Relaxed structures: SrHf0.5Sn0.5O3/CaZrO3 on SrZr0.25Sn0.75O3(001)

Each layer is strained to the substrate's lattice, and an alloy is one ordered cell. In a superlattice, the layers' middles were held while the interfaces relaxed.

Bulk SrHf0.5Sn0.5O3, strained in its (001) plane, started from a⁻a⁻c⁺ tilts (SrHf0.5Sn0.5O3), relaxed in r2SCAN:
{"group": "P2_1/c", "cell": {"a": 5.745, "b": 5.745, "c": 9.956, "beta": 125.21}, "sites": [["Hf", "2d", 0.5, 0, 0.5], ["O", "4e", 0.1843, 0.7198, 0.9662], ["O", "4e", 0.2456, 0.2185, 0.9657], ["O", "4e", 0.3142, 0.5124, 0.7492], ["Sn", "2a", 0, 0, 0], ["Sr", "4e", 0.2446, 0.5238, 0.2496]]}

Bulk SrHf0.5Sn0.5O3, strained in its (001) plane, started from a⁻a⁻c⁻ tilts (SrHf0.5Sn0.5O3), relaxed in r2SCAN:
{"group": "P-1", "cell": {"a": 5.736, "b": 5.737, "c": 5.745, "alpha": 60.35, "beta": 60.35, "gamma": 60.1}, "sites": [["Hf", "1a", 0, 0, 0], ["O", "2i", 0.1927, 0.3089, 0.7487], ["O", "2i", 0.2502, 0.8086, 0.6899], ["O", "2i", 0.3104, 0.7476, 0.1916], ["Sn", "1h", 0.5, 0.5, 0.5], ["Sr", "2i", 0.2508, 0.2501, 0.2506]]}

Bulk CaZrO3, strained in its (001) plane, started from a⁻a⁻c⁻ tilts (CaZrO3), relaxed in r2SCAN:
{"group": "Imma", "cell": {"a": 5.745, "b": 7.993, "c": 5.745}, "sites": [["Ca", "4e", 0, 0.25, 0.0249], ["O", "4e", 0, 0.25, 0.6169], ["O", "8g", 0.25, 0.0647, 0.25], ["Zr", "4b", 0, 0, 0.5]]}

A superlattice of the two layers (11 Ca, 6 Hf, 72 O, 7 Sn, 13 Sr and 11 Zr atoms), relaxed in r2SCAN:
120
Lattice="5.745 0 0 0 5.745 0 -0.0154 0 48.3206" pbc="T T T"
Zr 0.02 0 0.015
Sn 2.855 2.871 0.019
O 4.058 1.217 0.384
O 4.524 4.074 0.386
Ca 2.911 5.489 1.949
O 0.586 0.231 1.998
Ca 5.688 2.626 1.957
O 2.284 3.088 1.985
O 4.014 1.137 3.529
O 4.601 4.011 3.533
Zr 5.732 0 3.985
Zr 2.879 2.869 3.978
O 1.16 1.704 4.424
O 1.708 4.574 4.413
Ca 2.804 0.258 5.959
O 3.491 2.634 5.965
Ca 0.064 3.131 5.961
O 5.122 5.507 5.97
O 1.16 1.713 7.512
O 1.713 4.585 7.512
Zr 0 0 7.958
Zr 2.873 2.873 7.958
O 4.032 1.16 8.403
O 4.585 4.032 8.403
O 0.617 0.235 9.947
Ca 5.684 2.613 9.947
O 2.256 3.107 9.947
Ca 2.933 5.486 9.947
O 4.032 1.16 11.491
O 4.585 4.032 11.491
Zr 0 0 11.937
Zr 2.873 2.873 11.937
O 1.16 1.713 12.382
O 1.713 4.585 12.382
Ca 2.812 0.259 13.926
O 3.489 2.638 13.926
Ca 0.061 3.132 13.926
O 5.128 5.51 13.926
O 1.163 1.711 15.457
O 1.712 4.586 15.477
Zr -0.002 0.008 15.914
Zr 2.873 2.872 15.913
O 4.03 1.16 16.367
O 4.586 4.035 16.367
O 0.614 0.259 17.901
Ca 5.679 2.632 17.926
O 2.256 3.09 17.899
Ca 2.928 5.479 17.914
O 4.012 1.162 19.495
O 4.547 4.063 19.459
Zr 0.005 0.002 19.881
Zr 2.845 2.869 19.89
O 1.683 4.574 20.246
O 1.118 1.749 20.337
Sr 2.842 0.188 21.948
O 3.42 2.793 21.919
O 5.307 5.529 21.915
Ca 0.048 3.117 21.957
O 1.214 1.665 23.559
O 1.609 4.481 23.624
Hf 5.729 0.009 23.924
Sn 2.878 2.878 23.913
O 4.093 1.238 24.222
O 4.481 4.127 24.264
O 2.48 2.929 25.943
O 0.393 0.092 25.96
Sr 5.712 2.733 25.962
Sr 2.907 5.59 25.972
O 4.142 1.259 27.71
O 4.483 4.141 27.705
Hf 2.868 2.866 27.985
Sn 0.001 5.744 27.986
O 1.258 1.602 28.278
O 1.603 4.483 28.265
Sr 2.84 0.134 30.024
O 3.244 2.803 30.025
Sr 0.024 3.009 30.017
O 5.367 5.669 30.013
O 1.259 1.617 31.772
O 1.614 4.482 31.777
Hf -0.006 0 32.052
Sn 2.867 2.873 32.052
O 4.119 1.263 32.327
O 4.475 4.128 32.331
O 0.366 0.071 34.092
Sr 5.709 2.735 34.089
O 2.492 2.944 34.079
Sr 2.894 5.608 34.082
O 4.129 1.255 35.84
O 4.484 4.135 35.844
Sn -0.008 0 36.119
Hf 2.864 2.873 36.119
O 1.244 1.61 36.394
O 1.6 4.49 36.398
Sr 0.019 3.01 38.149
O 5.362 5.674 38.146
Sr 2.834 0.137 38.156
O 3.236 2.801 38.159
O 1.256 1.62 39.908
O 1.608 4.485 39.912
Hf -0.01 0.004 40.187
Sn 2.862 2.877 40.188
O 4.117 1.269 40.462
O 4.468 4.134 40.466
O 0.363 0.079 42.227
Sr 5.706 2.744 42.222
O 2.488 2.953 42.218
Sr 2.889 5.618 42.216
O 4.13 1.275 43.964
O 4.475 4.152 43.97
Sn 5.729 0.015 44.254
Hf 2.864 2.888 44.258
O 1.247 1.618 44.53
O 1.591 4.498 44.537
Sr 2.822 0.175 46.275
O 3.261 2.798 46.308
Sr 0.02 3.043 46.26
O 5.331 5.677 46.28
O 1.196 1.682 47.976
O 1.659 4.539 47.994
